Relaxed structures: amorphous B52N21H17Si10 at 1.729 g/cm³

A learned potential made each cell by melting and quenching, and DFT then relaxed it at 0 K.

A cell of the glass, at a fixed density (B59H19N24Si11), relaxed in r2SCAN+rVV10:
113
Lattice="10.7736 0 0 0 10.7736 0 0 0 10.7736" pbc="T T T"
N 8.682 2.657 0.158
B 3.216 0.316 0.273
N 10.169 0.566 0.387
N 1.908 0.924 0.427
B 9.984 1.994 0.395
Si 8.988 9.947 0.438
B 0.75 0.052 0.529
B 1.705 2.33 0.609
H 3.748 2.804 0.564
B 4.739 9.127 0.58
N 0.371 2.879 0.746
N 2.833 3.225 0.706
B 5.564 4.637 0.706
N 0.959 9.404 0.74
N 3.444 9.741 0.695
N 6.113 9.499 0.805
B 10.539 8.62 0.881
B 2.289 8.844 0.855
B 0.24 4.249 1.141
B 2.846 4.562 1.072
N 6.918 4.996 1.098
N 10.707 7.188 1.148
N 2.486 7.416 1.081
B 1.304 6.658 1.207
B 3.981 6.979 1.165
Si 8.296 3.88 1.317
N 9.737 4.881 1.289
N 4.16 5.3 1.297
B 9.568 6.309 1.304
B 7.16 10.389 1.367
N 1.468 5.135 1.524
Si 7.562 6.648 1.494
N 7.053 0.71 2.23
H 4.483 7.412 2.191
B 7.594 1.804 2.657
H 7.089 7.162 2.808
N 8.165 3.057 2.861
B 4.149 5.19 2.907
H 2.391 10.27 2.997
B 1.52 5.213 3.154
N 5.323 4.86 3.538
N 2.873 5.29 3.624
H 0.842 7.819 3.913
B 8.079 4.129 4.005
B 6.501 4.639 3.981
N 0.363 5.117 4.017
H 10.287 10.559 4.028
B 2.081 10.108 4.133
Si 9.39 5.62 4.175
B 1.216 8.646 4.694
B 0.435 10.263 4.733
H 1.628 1.849 4.789
B 3.063 5.324 5.096
B 2.93 8.908 5.13
B 1.695 0.715 5.169
B 0.725 4.564 5.363
B 4.537 9.51 5.437
B 3.235 10.578 5.404
H 6.163 6.334 5.474
H 4.072 5.726 5.561
B 8.728 6.921 5.722
H 8.188 1.173 5.813
B 6.049 9 5.805
N 2.038 4.767 5.9
B 7.629 8.404 5.994
Si 8.767 3.877 6.098
B 0.199 9.112 6.126
N 10.544 3.844 6.161
B 7.019 6.696 6.217
H 7.227 2.869 6.343
B 1.793 8.261 6.347
B 0.578 0.059 6.399
B 9.454 8.378 6.589
B 8.04 1.988 6.692
B 2.258 0.279 6.827
H 1.855 7.168 6.795
B 3.032 9.472 6.773
H 10.407 0.759 6.915
B 8.24 5.651 6.975
H 10.763 6.249 7.214
B 9.666 6.694 7.198
B 0.201 2.997 7.262
B 2.277 4.401 7.309
B 6.602 7.999 7.344
B 1.372 9.623 7.424
B 8.079 9.051 7.624
B 6.771 1.17 7.699
B 9.658 1.947 7.654
N 1.606 3.127 7.729
Si 2.781 1.852 7.847
Si 5.031 2.412 7.949
Si 4.769 9.041 7.851
B 6.898 6.337 7.957
N 3.094 5.15 8.155
H 6.034 5.675 8.44
B 9.31 7.961 8.367
B 7.499 10.63 8.396
B 8.296 1.497 8.454
B 3.583 6.234 8.637
B 8.578 6.338 8.591
H 1.137 9.509 8.586
B 5.729 10.714 8.602
B 7.544 7.785 8.826
H 10.171 8.294 9.11
B 4.005 7.702 9.287
H 2.921 8.232 9.412
B 8.038 9.492 9.42
H 8.928 5.639 9.493
B 7.812 2.477 9.807
Si 4.804 1.05 9.992
Si 5.878 3.141 10.034
N 4.765 7.709 10.713
Si 6.574 8.016 10.702

A cell of the glass, at a fixed density (B60H20N24Si12), relaxed in r2SCAN+rVV10:
116
Lattice="10.8825 0 0 0 10.8825 0 0 0 10.8825" pbc="T T T"
B 4.061 6.063 0.094
H 0.283 6.521 0.139
B 5.86 0.906 0.249
B 8.151 4.12 0.224
B 1.27 10.393 0.431
B 9.794 4.42 0.529
B 5.831 6.328 0.49
B 10.619 1.499 0.645
B 3.14 7.515 0.556
N 9.182 1.603 0.78
B 8.696 5.756 0.768
N 4.576 0.989 0.923
H 1.507 2.55 1.201
B 8.789 2.943 1.248
B 5.88 8.019 1.232
B 4.214 8.723 1.232
H 6.855 8.698 1.156
N 0.514 2.453 1.385
H 8.837 9.913 1.352
N 6.737 0.694 1.46
B 4.761 5.342 1.579
B 3.116 6.065 1.591
N 1.977 10.671 1.643
H 4.93 4.167 1.685
Si 3.677 10.582 1.666
Si 8.412 0.387 1.773
B 10.656 3.693 1.842
H 8.636 6.153 1.895
B 1.765 5.279 1.988
H 1.596 0.635 2.07
B 5.455 0.758 2.129
B 5.819 6.61 2.253
B 3.17 7.684 2.317
N 0.727 4.714 2.573
B 4.859 8 2.707
N 9.298 3.189 2.761
B 4.206 6.364 2.935
H 2.259 8.147 2.928
N 4.566 0.243 3.176
H 6.061 2.409 3.325
H 9.876 7.541 3.253
Si 7.212 6.351 3.585
B 9.178 0.581 3.715
H 5.161 8.655 3.652
B 9.686 2.2 3.839
B 9.233 6.659 3.76
B 8.37 3.488 3.89
H 4.039 5.903 4.027
H 9.865 9.476 4.069
B 6.725 2.791 4.226
Si 0.598 5.098 4.307
B 7.127 4.533 4.401
N 9.968 10.438 4.385
B 4.383 0.197 4.585
N 9.846 5.636 4.555
H 1.608 6.112 4.641
B 8.171 1.921 4.867
N 1.069 3.54 5.032
N 2.924 0.205 5.052
B 0.077 2.435 5.067
B 8.845 4.689 5.127
B 0.21 10.657 5.207
B 2.167 1.339 5.399
B 2.36 3.047 5.443
B 9.351 3.083 5.433
B 6.046 3.727 5.562
N 0.616 1.141 5.742
N 1.065 9.604 5.75
Si 7.121 7.12 5.79
B 2.448 9.904 5.813
B 6.724 2.093 5.935
B 7.344 4.971 6.051
H 8.458 7.704 6.142
B 5.166 0.121 6.157
Si 4.092 3.672 6.366
B 8.295 2.45 6.472
N 5.983 1.106 6.769
B 8.707 4.085 6.803
B 7.056 3.534 7.026
B 0.528 9.329 7.099
Si 3.919 9.737 7.245
B 0.354 1.009 7.357
N 0.298 8.051 7.604
N 4.048 2.502 7.816
Si 6.316 6.681 7.84
N 0.255 10.55 7.884
N 0.177 2.171 8.105
B 10.562 7.058 8.103
Si 5.589 1.889 8.339
B 8.86 4.689 8.347
Si 4.879 4.849 8.252
H 3.243 10.602 8.286
H 3.222 2.596 8.401
N 6.407 3.544 8.427
Si 4.534 7.992 8.705
B 10.594 3.072 8.89
B 7.806 5.979 8.967
B 9.648 6.014 8.975
H 1.755 7.213 9.341
B 7.524 4.272 9.368
H 7.074 0.66 9.501
B 3.468 5.23 9.55
B 3.051 6.932 9.584
Si 10.759 10.151 9.56
N 6.123 0.981 9.713
B 9.823 4.281 9.728
H 2.574 4.434 9.708
N 9.204 9.544 9.66
B 8.815 8.397 10.08
B 8.649 6.786 10.276
B 1.963 8.075 10.351
N 1.231 9.246 10.35
B 7.256 5.629 10.622
B 10.171 5.923 10.698
N 0.3 0.412 10.774
B 4.809 7.698 10.771

A cell of the glass, at a fixed density (B59H19N24Si11), relaxed in r2SCAN+rVV10:
113
Lattice="10.7736 0 0 0 10.7736 0 0 0 10.7736" pbc="T T T"
B 8.842 1.039 0.013
H 5.001 1.406 0.125
N 2.86 7.851 0.133
H 10.061 2.965 0.219
N 9.912 1.977 0.335
B 1.823 6.718 0.317
Si 9.439 8.954 0.439
B 2.563 2.347 0.598
H 8.763 4.959 0.551
N 2.202 10.305 0.644
N 9.592 10.617 0.569
B 10.663 0.879 0.842
N 2.208 3.741 0.807
H 5.591 4.969 0.854
B 2.488 8.932 1.031
B 7.734 8.33 1.4
B 1.334 0.276 1.588
B 8.201 4.761 1.593
N 1.947 6.066 1.634
B 6.337 4.874 1.787
B 3.309 1.853 1.99
Si 7.057 2.917 1.97
B 1.996 4.637 1.965
Si 7.497 6.553 2.244
H 7.521 9.186 2.227
N 2.178 8.468 2.353
B 2.12 7.055 2.675
B 8.745 3.678 2.791
N 4.004 2.069 3.028
N 1.415 10.713 3.011
B 5.835 5.783 3.247
B 8.782 5.257 3.342
H 4.873 6.481 3.309
B 5.919 4.042 3.383
N 1.938 4.28 3.381
B 1.932 9.426 3.387
H 9.153 0.748 3.616
H 9.841 5.676 3.707
N 0.679 2.172 3.842
Si 9.784 2.425 3.761
B 4.693 2.945 3.892
B 1.142 0.819 4.113
B 1.817 3.025 4.147
B 7.669 3.802 4.13
N 2.134 6.676 4.055
H 10.182 8.337 4.207
B 7.441 6.19 4.258
H 6.347 0.732 4.416
B 1.904 5.303 4.383
B 6.451 4.917 4.784
N 2.088 9.054 4.761
B 8.859 1.002 4.872
B 2.276 7.682 5.072
B 8.209 2.548 5.219
B 9.478 8.398 5.165
N 4.3 3.026 5.291
B 7.949 7.51 5.339
B 7.079 0.705 5.37
N 1.366 0.458 5.46
H 9.728 0.569 5.558
B 2.906 2.813 5.583
H 5.363 6.973 5.624
B 6.425 6.427 5.692
Si 8.012 9.621 5.658
N 1.587 5.03 5.777
B 1.534 9.873 5.816
H 1.054 1.117 6.16
Si 5.429 3.943 6.311
H 10.079 6.24 6.292
B 9.383 7.204 6.413
N 2.471 7.302 6.454
B 1.856 6.076 6.721
B 8.011 2.326 6.803
B 9.756 8.936 6.811
N 2.423 2.918 7.039
B 1.8 4.176 6.953
B 6.425 0.941 7.08
H 4.62 4.894 7.112
B 0.681 9.287 7.155
Si 7.457 7.064 7.287
B 6.384 2.666 7.546
B 8.088 9.258 7.699
Si 2.985 8.119 7.907
N 1.75 5.314 7.978
H 1.492 0.415 8.153
B 7.724 1.637 8.179
B 9.254 7.862 8.171
B 3.822 9.947 8.188
B 5.142 1.804 8.285
B 7.192 10.653 8.273
B 5.321 0.011 8.413
N 1.315 8.836 8.429
Si 3.317 2.535 8.605
B 2.197 10.288 8.569
B 3.007 5.412 8.842
N 3.621 6.749 8.851
B 7.701 8.074 8.865
B 6.579 2.509 9.269
N 3.442 4.101 9.367
Si 0.032 7.98 9.429
B 1.151 5.341 9.5
H 0.476 4.328 9.586
B 7.453 1.01 9.803
B 6.34 10.448 9.759
B 5.645 1.192 9.921
H 6.729 3.527 9.873
B 3.893 7.526 10.037
B 2.414 0.212 10.119
N 2.594 1.667 10.073
N 0.726 6.608 10.154
B 2.437 4.411 10.318
H 5.088 7.939 10.305
Si 6.742 8.669 10.466

A cell of the glass, at a fixed density (B60H20N24Si12), relaxed in r2SCAN+rVV10:
116
Lattice="10.8825 0 0 0 10.8825 0 0 0 10.8825" pbc="T T T"
N 5.205 9.182 0.117
B 5.07 3.64 0.247
N 2.18 1.381 0.287
N 3.974 2.705 0.54
B 9.846 4.546 0.543
H 1.231 1.566 0.637
N 6.472 3.571 0.561
B 3.859 9.505 0.573
N 9.126 0.155 0.702
B 0.561 5.403 0.689
H 9.01 1.112 1.009
H 3.977 6.72 1.125
B 6.176 8.929 1.119
H 6.881 2.87 1.168
B 7.776 8.706 1.179
B 3.308 1.712 1.426
B 9.273 8.266 1.376
H 9.703 3.772 1.464
H 0.714 9.289 1.696
B 9.027 9.982 1.776
N 3.647 9.368 1.946
N 0.642 5.922 2.16
B 10.559 9.067 2.247
Si 7.886 6.869 2.428
H 2.751 9.583 2.363
H 10.254 1.614 2.457
Si 10.174 6.921 2.637
H 6.527 1.701 2.667
N 3.265 1.262 2.76
B 1.492 5.202 2.931
Si 5.089 9.092 2.905
B 10.777 0.832 3.24
H 3.984 7.052 3.277
H 7.822 4.015 3.429
B 9.779 10.174 3.398
Si 1.793 1.035 3.737
B 6.046 1.432 3.73
B 2.346 4.13 3.714
N 4.633 7.637 3.796
B 4.346 1.14 3.858
B 10.539 8.472 3.905
B 5.466 10.619 4.102
B 8.999 7.351 4.175
B 3.815 3.749 4.308
H 0.736 8.327 4.431
Si 10.145 2.54 4.49
B 1.229 3 4.52
B 8.474 10.588 4.555
B 10.023 0.435 4.718
B 4.965 2.597 4.687
B 6.93 0.357 4.881
Si 8.035 3.69 4.884
B 9.343 8.757 5.178
H 8.208 9.357 5.203
B 2.482 10.719 5.193
B 4.133 10.763 5.191
B 6.611 2.182 5.263
Si 4.748 7.325 5.455
B 3.775 1.541 5.616
Si 8.308 6.153 5.7
B 2.05 2.08 5.848
Si 2.377 4.137 5.774
B 5.738 10.24 5.9
Si 0.364 0.075 6.227
H 2.033 10.175 6.2
B 6.56 7.033 6.346
B 5.255 2.182 6.437
B 6.477 0.898 6.54
B 5.844 8.581 6.562
B 3.481 6.614 6.735
B 10.27 8.658 6.656
B 4.743 0.546 6.761
N 1.048 1.51 6.868
H 5.635 4.727 6.911
B 5.365 5.875 6.926
B 2.205 5.649 7.017
B 9.694 6.305 7.194
H 5.114 2.994 7.292
N 10.65 7.364 7.261
N 10.797 9.787 7.362
H 7.244 0.845 7.456
B 4.312 8.142 7.457
H 4.217 0.289 7.803
H 3.672 9.071 7.832
B 5.838 7.286 7.967
B 0.522 1.904 8.136
B 4.286 6.499 8.154
N 9.817 5.299 8.297
N 1.408 5.774 8.309
B 0.847 7.228 8.261
B 0.258 4.77 8.442
B 1.018 3.299 8.837
B 0.307 9.574 8.835
N 1.216 8.343 9.062
B 10.626 0.882 9.22
B 6.816 6.645 9.205
B 8.974 5.613 9.402
N 8.271 6.928 9.368
N 3.825 5.78 9.48
N 0.893 10.871 9.464
N 2.23 3.564 9.58
B 2.332 5.096 9.565
N 9.822 9.472 9.698
N 6.36 5.453 9.918
B 2.32 8.501 9.978
H 5.426 9.238 10.009
B 4.986 5.022 10.078
Si 8.794 8.281 10.24
B 1.983 0.054 10.325
B 9.619 10.832 10.274
B 2.821 2.675 10.535
N 8.723 4.727 10.543
N 2.779 9.762 10.499
B 7.254 4.556 10.714
Si 3.077 6.806 10.836
N 1.756 5.656 10.866

A cell of the glass, at a fixed density (B59H19N24Si11), relaxed in r2SCAN+rVV10:
113
Lattice="10.7736 0 0 0 10.7736 0 0 0 10.7736" pbc="T T T"
H 7.215 2.483 0.018
B 7.081 9.689 0.131
H 2.324 0.589 0.518
B 10.401 0.719 1.14
B 7.239 1.943 1.081
B 7.134 0.177 1.248
B 0.619 2.612 1.159
B 9.776 5.191 1.184
H 4.716 1.152 1.255
H 9.882 7.807 1.272
B 8.676 1.085 1.677
B 5.774 1.141 1.805
B 0.602 5.718 1.82
B 1.082 1.288 1.95
B 9.982 6.818 1.935
Si 2.575 5.431 2.046
B 0.028 4.041 2.121
H 7.448 6.09 2.071
B 8.226 2.621 2.448
B 8.562 5.786 2.386
B 6.446 2.617 2.521
H 5.875 3.67 2.512
B 9.102 4.07 2.523
B 9.588 10.598 2.533
H 4.683 7.985 2.6
B 0.496 10.641 2.594
B 1.519 2.702 2.674
H 1.142 9.543 2.66
B 8.015 10.465 2.672
B 6.298 10.543 2.805
H 5.661 9.549 2.912
B 0.359 6.721 3.285
B 2.443 3.931 3.389
B 0.941 4.994 3.354
Si 3.708 7.17 3.36
B 8.761 1.16 3.466
B 1.151 1.182 3.606
B 5.879 1.279 3.612
B 9.402 6.762 3.636
B 7.377 2.134 3.91
B 10.315 4.043 3.869
B 10.326 0.498 4.009
B 8.943 5.102 4.016
Si 1.612 8.111 3.969
B 7.322 0.379 4.181
H 4.902 1.398 4.278
B 8.866 8.131 4.412
Si 4.68 5.362 4.546
H 10.406 3.117 4.6
B 10.546 5.674 4.556
B 3.491 3.883 4.721
H 7.338 2.984 4.829
B 0.874 0.883 5.134
N 7.587 8.357 5.055
Si 10.167 9.554 5.15
N 6.216 5.749 5.288
N 1.135 9.115 5.3
H 3.828 2.993 5.449
Si 7.571 4.594 5.413
H 3.239 4.95 5.501
Si 6.238 7.46 5.505
H 0.027 5.822 5.715
Si 7.618 10 5.844
B 1.869 10.14 6.05
H 3.056 10.17 6.057
N 1.056 0.561 6.53
H 8.035 1.665 6.607
N 9.239 9.819 6.621
H 0.469 2.657 7.023
N 7.365 3.837 6.965
N 6.286 9.97 6.978
B 7.194 2.369 7.087
B 5.657 8.64 7.073
B 0.577 1.565 7.523
B 5.653 0.32 7.693
N 6.049 1.77 7.739
B 6.623 4.737 7.888
B 9.784 9.434 7.904
N 0.19 8.534 8.066
N 7.165 6.047 8.222
N 4.026 6.534 8.217
N 2.717 8.619 8.242
N 5.325 4.219 8.325
B 2.712 7.155 8.263
B 4.971 7.694 8.337
B 4.045 9.211 8.319
B 5.119 2.741 8.367
N 4.451 10.629 8.382
B 4.148 5.096 8.497
N 1.476 6.465 8.523
B 0.17 7.126 8.453
B 6.624 7.4 8.488
B 8.422 6.795 8.581
B 1.413 9.133 8.65
N 9.742 6.377 8.837
N 7.84 8.118 8.787
N 0.225 1.511 8.947
N 2.927 4.453 8.921
B 1.613 5.101 8.956
N 3.966 2.192 9.054
B 3.682 0.764 9.176
N 9.337 10.011 9.2
B 2.891 3.081 9.349
N 0.522 4.335 9.445
H 8.693 4.051 9.461
B 8.216 9.26 9.634
N 1.353 10.071 9.722
B 5.231 8.391 9.821
Si 9.776 4.964 9.913
Si 10.592 0.15 9.987
Si 0.995 2.77 9.951
B 2.424 0.152 10.151
N 5.957 8.886 10.754

A cell of the glass, at a fixed density (B59H19N24Si11), relaxed in r2SCAN+rVV10:
113
Lattice="10.7736 0 0 0 10.7736 0 0 0 10.7736" pbc="T T T"
B 9.396 2.021 0.229
N 0.103 2.204 0.249
B 5.711 4.6 0.225
N 4.268 4.738 0.205
B 2.345 7.593 0.323
B 1.339 9.038 0.34
B 1.405 2.642 0.682
H 1.926 6.512 0.667
B 3.989 8.016 0.748
B 2.435 10.356 0.719
Si 10.305 8.447 0.87
B 4.631 1.518 1.041
H 7.065 6.142 1.025
B 4.083 9.865 1.021
Si 7.745 2.852 1.154
H 8.381 4.212 1.227
N 6.185 5.665 1.196
H 9.134 9.285 1.24
Si 4.361 6.14 1.286
H 2.007 0.443 1.515
B 2.656 8.841 1.567
N 2.13 2.52 1.983
B 2.991 1.349 2.064
B 4.717 0.502 2.223
H 10.475 7.767 2.412
B 5.938 5.277 2.644
N 6.998 2.714 2.775
N 4.5 5.276 2.821
H 1.926 5.999 3.13
H 7.414 8.336 3.134
B 1.779 3.301 3.204
B 2.139 8.576 3.152
H 0.544 10.688 3.224
B 6.218 1.628 3.289
B 0.451 8.107 3.471
N 0.548 3.722 3.575
N 6.917 5.082 3.647
B 1.76 6.964 3.802
B 0.902 9.728 3.839
Si 3.537 0.447 3.88
B 7.31 3.72 3.869
B 4.082 4.476 3.963
N 2.975 3.547 4.166
B 7.077 8.001 4.235
B 2.534 9.616 4.482
B 6.822 6.25 4.572
B 3.132 7.919 4.561
N 6.284 1.322 4.673
B 3.396 2.24 4.787
B 0.156 3.971 4.877
H 4.848 4.476 4.883
B 0.259 7.103 4.874
B 10.569 8.871 4.949
Si 5.171 7.472 4.972
B 9.638 6.111 5.11
N 7.707 3.241 5.184
N 9.691 4.714 5.198
B 6.21 9.109 5.336
H 9.134 0.06 5.443
B 8.132 6.873 5.43
Si 5.319 0.1 5.466
B 1.991 6.935 5.529
B 9.116 9.627 5.456
B 1.155 9.795 5.6
B 7.064 2.052 5.659
B 7.81 8.673 5.847
B 8.815 3.798 5.889
B 2.519 8.735 6.025
N 0.813 3.471 6.143
H 0.969 0.032 6.212
N 3.473 2.328 6.188
Si 2.486 3.867 6.252
N 2.427 5.715 6.307
B 6.603 6.296 6.337
B 0.809 8.12 6.257
B 6.251 8.225 6.81
B 4.133 1.144 6.912
H 6.278 5.31 6.931
B 7.747 7.389 6.996
H 3.165 0.073 7.141
N 7.068 1.688 7.076
N 9.293 3.269 7.181
B 10.753 3.255 7.286
B 3.186 9.531 7.368
B 1.983 5.691 7.631
H 5.691 8.636 7.775
B 6.057 2.066 8.098
N 2.566 4.333 8.139
N 4.709 1.521 8.247
Si 8.215 2.412 8.237
Si 0.772 7.278 8.228
H 3.529 4.525 8.425
Si 8.933 7.278 8.506
N 0.571 2.979 8.606
B 3.288 9.294 9.008
N 6.754 2.85 9.066
B 1.808 3.48 9.079
H 1.176 0.08 9.215
H 3.969 6.809 9.201
N 9.237 1.807 9.518
B 4.302 1.247 9.573
B 10.594 2.287 9.584
B 1.883 8.341 9.563
B 3.555 7.754 9.806
B 1.894 10.109 9.809
H 5.773 9.149 9.898
B 4.63 9.118 10.232
B 3.59 10.59 10.175
Si 9.964 6.508 10.26
N 2.281 3.19 10.402
B 6.322 3.131 10.457
N 4.733 2.341 10.65
B 3.665 3.486 10.72
